Relaxed structures from a DFT study of an O vacancy near the interface of SiO2 on 4H-SiC(11-20)

They can include metastable forms and reference structures, such as a clean host or a free molecule. Learned potentials proposed many of the starting structures, and made any amorphous part.

A periodic cell (C160H8O113Si212), relaxed in HSE06:
493
Lattice="10.6618 10.0772 0 -10.6618 10.0772 0 0.455 0.5969 26.1351" pbc="T T T"
C -2.558 12.191 0.541
C 8.107 12.191 0.542
C -4.247 9.519 0.617
C 6.417 9.518 0.623
Si -7.861 10.231 0.635
Si 2.802 10.226 0.63
C -7.836 12.154 0.594
C 2.829 12.151 0.595
Si 4.574 5.186 0.734
C -6.11 7.076 0.669
C 4.551 7.074 0.663
Si -4.318 7.62 0.676
Si 6.344 7.619 0.676
Si -2.546 10.287 0.729
Si 8.118 10.286 0.732
Si 4.574 15.265 0.739
Si 1.022 2.633 0.77
C 0.935 4.53 0.792
C -4.324 4.595 0.838
Si -0.738 5.351 0.804
C -0.612 7.22 0.752
C -9.581 9.514 0.764
C 1.08 9.512 0.759
Si 1.026 12.711 0.779
Si -4.331 12.802 0.782
Si 6.333 12.802 0.784
C 0.937 14.607 0.795
C -4.323 14.672 0.836
Si -0.737 15.429 0.805
C -0.609 17.299 0.753
Si 1.176 7.668 0.9
Si 1.178 17.747 0.905
Si -1.641 2.727 2.149
Si -1.641 12.804 2.148
Si 0.127 0.169 2.235
C 3.685 4.549 2.249
C -3.39 7.106 2.233
C 7.272 7.106 2.233
Si -1.615 7.77 2.244
C -6.988 9.615 2.205
C 3.675 9.613 2.201
C -1.647 9.656 2.24
C 9.015 9.656 2.243
Si -5.214 10.223 2.167
Si 0.127 10.246 2.232
Si 5.449 10.223 2.17
Si -6.966 12.742 2.192
Si 3.699 12.741 2.194
Si -1.614 17.847 2.246
C 0.119 2.053 2.264
C -1.635 4.618 2.283
Si -3.411 5.223 2.325
Si 1.912 5.158 2.299
Si -6.942 7.711 2.259
Si 3.72 7.709 2.255
C -5.202 12.111 2.265
C 0.12 12.13 2.269
C 5.462 12.111 2.268
C 3.685 14.626 2.254
C -1.633 14.696 2.283
Si 1.913 15.236 2.302
Si -3.41 15.3 2.323
C 1.985 7.029 2.381
C 1.986 17.107 2.385
C -4.306 9.614 3.73
C 6.356 9.614 3.732
C -7.87 12.134 3.744
C 2.793 12.133 3.746
C -2.529 12.163 3.727
C 8.133 12.163 3.728
Si 1.011 2.677 3.798
C -4.314 4.569 3.824
C 1.016 4.558 3.826
Si -0.751 5.211 3.816
Si 4.578 5.197 3.788
C -6.049 7.097 3.783
C -0.745 7.112 3.791
C 4.613 7.096 3.779
Si -4.282 7.73 3.773
Si 1.036 7.717 3.83
Si 6.38 7.73 3.773
C -9.635 9.607 3.772
C 1.027 9.607 3.769
Si -7.862 10.242 3.755
Si 2.8 10.241 3.753
Si -2.536 10.27 3.766
Si 8.126 10.27 3.769
Si -4.312 12.756 3.787
Si 1.012 12.754 3.801
Si 6.35 12.756 3.791
C -4.313 14.647 3.822
C 1.017 14.636 3.829
Si -0.75 15.288 3.818
Si 4.578 15.274 3.792
C -0.745 17.19 3.793
Si 1.036 17.794 3.834
Si 0.131 0.165 5.314
C 0.126 2.055 5.328
Si -1.647 2.69 5.298
C -1.645 4.577 5.337
C 3.686 4.57 5.319
Si -3.42 5.205 5.344
Si 1.912 5.2 5.343
C -3.408 7.102 5.316
C 7.254 7.102 5.316
Si -6.963 7.721 5.315
Si -1.638 7.731 5.321
Si 3.7 7.721 5.311
C -6.975 9.61 5.297
C -1.649 9.623 5.303
C 3.688 9.61 5.295
C 9.012 9.622 5.307
Si -5.2 10.242 5.287
Si 0.132 10.243 5.311
Si 5.462 10.242 5.289
C -5.201 12.134 5.316
C 0.126 12.133 5.33
C 5.461 12.134 5.321
Si -6.98 12.757 5.295
Si -1.646 12.768 5.296
Si 3.683 12.758 5.297
C 3.686 14.648 5.325
C -1.644 14.655 5.338
Si -3.419 15.283 5.341
Si 1.913 15.278 5.347
Si -1.638 17.808 5.324
C 1.923 7.096 5.352
C 1.922 17.173 5.356
C -6.078 7.098 6.847
C 4.585 7.098 6.842
Si -4.304 7.725 6.847
Si 6.359 7.725 6.848
C -4.313 9.613 6.832
C 6.35 9.614 6.835
Si -7.866 10.242 6.84
Si -2.537 10.248 6.841
Si 2.796 10.242 6.837
Si 8.125 10.247 6.845
C -7.871 12.136 6.835
C -2.539 12.141 6.838
C 2.793 12.137 6.836
C 8.123 12.141 6.84
Si 1.014 2.683 6.865
C -4.312 4.573 6.871
C 1.019 4.571 6.873
Si -0.754 5.207 6.865
Si 4.577 5.203 6.853
C -0.748 7.103 6.855
Si 1.028 7.725 6.871
C -9.644 9.613 6.854
C 1.019 9.613 6.851
Si -4.316 12.761 6.853
Si 1.016 12.761 6.866
Si 6.347 12.761 6.859
C 1.021 14.649 6.878
C -4.31 14.651 6.866
Si -0.752 15.285 6.868
Si 4.577 15.28 6.86
C -0.748 17.181 6.86
Si 1.028 17.802 6.876
C 0.122 2.062 8.406
Si -1.652 2.687 8.387
C -1.646 4.575 8.393
C 3.686 4.571 8.383
Si -3.42 5.206 8.399
Si 1.912 5.204 8.402
C -3.414 7.1 8.381
C 1.919 7.1 8.399
C 7.25 7.102 8.384
Si -6.97 7.722 8.38
Si -1.64 7.727 8.387
Si 3.694 7.723 8.374
C -6.981 9.61 8.378
C -1.651 9.616 8.378
C 3.683 9.611 8.376
C 9.011 9.616 8.384
Si -5.205 10.243 8.375
Si 0.125 10.247 8.389
Si 5.458 10.243 8.378
C -5.208 12.137 8.385
C 0.123 12.14 8.405
C 5.456 12.138 8.396
Si -6.985 12.759 8.375
Si -1.652 12.765 8.385
Si 3.678 12.76 8.377
C 3.687 14.649 8.395
C -1.643 14.653 8.396
Si -3.418 15.284 8.394
Si 1.912 15.282 8.41
C 1.917 17.178 8.406
Si -1.639 17.804 8.393
Si 0.125 20.323 8.393
C -4.307 4.574 9.937
C 1.022 4.574 9.938
Si -0.75 5.206 9.92
Si 4.581 5.201 9.913
C -6.075 7.096 9.904
C -0.742 7.101 9.917
C 4.59 7.096 9.896
Si -4.3 7.724 9.914
Si 1.029 7.728 9.928
Si 6.363 7.725 9.918
C -9.653 9.618 9.933
C -4.32 9.613 9.913
C 1.01 9.62 9.928
C 6.344 9.615 9.919
Si -7.876 10.239 9.918
Si -2.544 10.245 9.913
Si 2.787 10.242 9.913
Si 8.12 10.244 9.92
C -7.881 12.131 9.905
C -2.547 12.14 9.92
C 2.783 12.134 9.903
C 8.117 12.14 9.926
Si -4.323 12.763 9.924
Si 6.341 12.762 9.94
C -4.306 14.652 9.924
C 1.023 14.652 9.947
Si -0.751 15.284 9.929
Si 4.577 15.279 9.932
C -0.744 17.179 9.927
Si 1.027 17.804 9.937
Si 1.008 2.687 9.95
Si 1.009 12.765 9.95
C 3.683 4.559 11.435
C -3.384 7.104 11.44
C 7.276 7.102 11.449
Si -6.965 7.712 11.433
Si 3.7 7.714 11.42
C -1.658 9.62 11.446
C 3.674 9.603 11.449
Si -5.225 10.247 11.447
Si -7 12.754 11.434
Si 3.661 12.756 11.435
C 0.113 2.079 11.515
Si -1.66 2.688 11.464
C -1.63 4.576 11.453
Si -3.408 5.206 11.464
Si 1.923 5.208 11.468
C 1.927 7.103 11.454
Si -1.614 7.733 11.453
C -6.991 9.603 11.456
C 9.004 9.619 11.456
Si 5.439 10.248 11.454
Si 0.116 10.258 11.467
C -5.226 12.137 11.454
C 5.439 12.141 11.481
C 0.105 12.156 11.508
Si -1.665 12.766 11.46
C 3.685 14.639 11.467
C -1.638 14.652 11.458
Si -3.413 15.281 11.458
Si 1.914 15.285 11.486
C 1.921 17.179 11.467
Si -1.617 17.808 11.466
Si 0.118 20.333 11.476
C -6.014 7.037 12.9
C 4.642 7.035 12.886
Si -4.28 7.742 12.949
C -7.913 12.121 12.939
C 2.725 12.113 12.911
C -4.288 4.571 13.017
C 1.085 4.621 13.046
Si -0.709 5.23 12.963
Si 4.582 5.158 12.963
C -0.707 7.112 12.992
Si 1.072 7.745 13.002
Si 6.374 7.726 12.961
C -4.362 9.633 12.982
C 0.995 9.621 13
C 6.3 9.623 12.989
Si -7.895 10.238 12.996
Si -2.583 10.225 12.976
Si 2.76 10.233 12.982
Si 8.078 10.221 12.986
C -2.585 12.121 12.988
C 8.079 12.121 12.994
Si -4.34 12.757 12.994
Si 6.326 12.765 13.033
C -4.308 14.639 12.977
Si 4.591 15.237 13.007
Si -0.753 15.301 12.989
C -0.724 17.184 13.016
Si 1.065 17.819 13.019
C 0.996 19.696 13.011
Si 1.023 2.722 13.067
Si 1.004 12.802 13.061
C 1.055 14.699 13.059
Si -1.686 2.733 14.436
Si -6.798 7.692 14.398
Si 3.856 7.682 14.385
Si 3.561 12.677 14.431
Si -1.705 12.8 14.448
C -1.624 4.613 14.469
Si -3.376 5.304 14.49
C 7.221 7.138 14.537
C -3.398 7.164 14.494
C 2.074 7.216 14.522
Si -1.638 7.701 14.514
C -6.94 9.537 14.488
C 3.713 9.525 14.477
C 8.971 9.541 14.469
C -1.677 9.556 14.454
Si 0.029 10.221 14.499
Si 10.684 10.21 14.507
C -5.271 12.15 14.547
Si -7.062 12.712 14.46
C -1.691 14.678 14.504
C 2.078 17.29 14.535
Si -1.669 17.756 14.538
C 0.055 2.034 14.587
C 3.75 4.531 14.562
Si 2.008 5.337 14.587
Si -5.207 10.241 14.578
Si 5.436 10.232 14.567
C 0.049 12.119 14.587
C 5.349 12.126 14.558
C 3.714 14.579 14.59
Si -3.516 15.33 14.563
Si 1.976 15.408 14.6
H -2.169 9.931 15.358
H 8.483 9.932 15.369
H 2.873 12.162 15.63
O -5.896 7.281 15.733
O 4.757 7.265 15.73
H -7.734 12.218 15.679
O -4.233 5.012 15.848
O 0.973 5.063 15.811
O -0.953 6.925 15.834
O -7.608 9.496 15.789
O -4.452 9.477 15.826
O 0.559 9.473 15.849
O 3.058 9.486 15.783
O 6.181 9.494 15.839
O -4.987 12.896 15.76
Si -5.432 14.513 15.81
O 0.931 15.143 15.816
Si -0.633 5.318 15.897
Si 1.783 8.42 15.945
O 5.471 12.773 15.854
Si -0.677 15.381 15.916
O -0.989 16.989 15.864
O 0.554 19.54 15.858
O 0.337 2.434 15.971
Si -4.358 7.832 15.965
Si 6.277 7.858 15.978
O -2.196 12.385 15.976
O 8.458 12.426 15.96
O 0.339 12.514 15.972
Si 4.988 14.361 15.982
Si 1.787 18.497 15.957
Si -0.968 2.818 16.929
Si -0.965 12.871 16.939
O -1.045 4.435 17.202
O -1.073 14.488 17.223
O 4.737 4.743 17.323
O 1.675 7.634 17.338
O -3.702 7.505 17.416
O 6.926 7.494 17.427
O 4.374 14.683 17.425
O 1.679 17.71 17.351
O -0.962 2.087 18.331
O -0.954 12.143 18.345
Si 1.736 7.812 18.937
Si -3.474 8.118 18.911
Si 7.168 8.133 18.916
Si -6.002 14.414 18.878
Si 1.726 17.909 18.948
O -2.045 8.89 18.982
O 8.602 8.895 18.974
Si 4.563 14.384 18.991
O 5.862 9.059 19.146
O -6.688 12.984 19.113
O -7.379 8.13 19.243
O 3.301 8.091 19.225
O -4.787 9.026 19.162
O 3.994 12.934 19.318
O 0.61 19.017 19.334
O 0.627 8.915 19.353
O -4.492 14.38 19.416
O 6.123 14.415 19.379
O -6.81 10.524 19.565
O 3.766 10.474 19.63
O 3.802 5.387 19.739
O 1.431 6.473 19.799
O 1.408 16.584 19.831
Si -1.309 2.15 19.902
Si 4.419 9.049 19.865
Si -6.236 9.075 19.861
Si -1.307 12.2 19.916
O 3.758 15.456 19.864
Si -0.82 9.219 20.009
Si -0.833 19.317 19.997
O -3.418 7.067 20.127
O 7.218 7.09 20.136
Si -7.287 11.911 20.143
O 1.771 1.982 20.216
O -2.851 12.538 20.183
O 7.809 12.58 20.15
Si 3.324 11.846 20.268
O 1.733 12.072 20.272
O -0.94 10.75 20.468
O 9.695 10.77 20.453
O -0.421 3.226 20.707
Si 2.544 5.708 20.702
O -0.455 13.303 20.722
Si -3.714 13.79 20.697
Si 6.89 13.791 20.66
Si 2.481 15.817 20.779
Si 1.068 2.987 21.269
O 1.866 4.386 21.309
Si 1.022 13.082 21.311
O -2.844 14.982 21.327
O -2.925 4.883 21.36
O -0.93 8.427 21.402
O -6.087 8.712 21.428
O 4.615 8.664 21.42
O 1.785 14.5 21.382
O -0.926 18.527 21.393
Si -3.475 6.375 21.585
Si -3.442 16.451 21.586
O -6.845 12.002 21.691
O 3.736 11.876 21.825
O 5.835 13.31 21.759
O -4.724 13.372 21.858
O 3.085 6.59 21.951
O 3.029 16.723 22.007
O -5 6.42 22.136
O 5.705 6.384 22.165
Si -6.253 7.414 22.38
Si 4.44 7.371 22.375
O -2.55 7.028 22.733
Si -5.62 12.329 22.67
Si 5.019 12.295 22.688
O -2.519 17.109 22.732
O 1.067 2.351 22.767
Si -1.669 8.373 22.829
O 1.029 12.417 22.794
Si -1.651 18.461 22.826
O -4.766 11.017 23.008
O 5.911 11.011 23.021
O -2.669 9.595 23.147
O 8.004 9.595 23.154
O -6.261 7.902 23.916
O 4.387 7.875 23.906
Si -3.473 10.748 23.941
O -0.529 8.29 23.979
Si 7.204 10.746 23.953
O -2.583 12.104 23.962
O 8.087 12.105 23.965
O -6.152 12.974 24.038
O 4.547 13.001 24.049
O -0.51 18.379 23.975
O -0.614 3.761 24.055
O -0.618 13.846 24.076
Si 0.875 3.148 24.16
Si 0.866 13.223 24.182
O 2.227 4.048 24.365
O 2.23 14.108 24.369
O -3.059 4.556 24.466
O -3.061 14.636 24.465
Si -2.003 3.304 24.774
Si -2.012 13.379 24.776
Si 3.639 3.669 25.135
Si 3.645 13.747 25.141
Si -6.701 8.349 25.392
Si 3.958 8.34 25.383
Si -0.359 8.978 25.423
O -4.179 10.468 25.4
O 6.487 10.469 25.407
Si -0.354 19.058 25.425
O 4.33 5.087 25.549
Si -2.887 5.786 25.534
O -3.208 7.405 25.49
O 7.453 7.407 25.487
O -6.791 9.984 25.501
O 3.871 9.976 25.493
O -1.511 10.109 25.548
O 9.151 10.108 25.55
Si -2.887 15.865 25.533
O 0.779 2.455 25.627
O 0.967 9.951 25.553
O 0.772 12.53 25.645
O 4.323 15.17 25.557
O 0.969 20.032 25.559
O -1.278 5.636 25.704
O 2.472 7.739 25.718
H -4.647 12.966 25.749
O -1.279 15.721 25.706
O 2.475 17.821 25.721
H 6.017 12.965 25.753
H 1.912 5.528 26.057
H 1.917 15.605 26.061
